Relaxed crystal structures

ThOS (P4/nmm), relaxed in PBE:
{"group": "P4/nmm", "origin": 2, "cell": {"a": 3.978, "c": 6.787}, "sites": [["Th", "2c", 0.25, 0.25, 0.1998], ["O", "2a", 0.75, 0.25, 0], ["S", "2c", 0.25, 0.25, 0.6381]]}

ThO2 (P4/nmm), relaxed in PBE:
{"group": "P4/nmm", "origin": 2, "cell": {"a": 3.776, "c": 5.94}, "sites": [["Th", "2c", 0.25, 0.25, 0.2386], ["O", "2a", 0.75, 0.25, 0], ["O", "2c", 0.25, 0.25, 0.6227]]}

ThAsO (P4/nmm), relaxed in PBE:
{"group": "P4/nmm", "origin": 2, "cell": {"a": 3.98, "c": 7.299}, "sites": [["Th", "2c", 0.25, 0.25, 0.1848], ["O", "2a", 0.75, 0.25, 0], ["As", "2c", 0.25, 0.25, 0.6126]]}
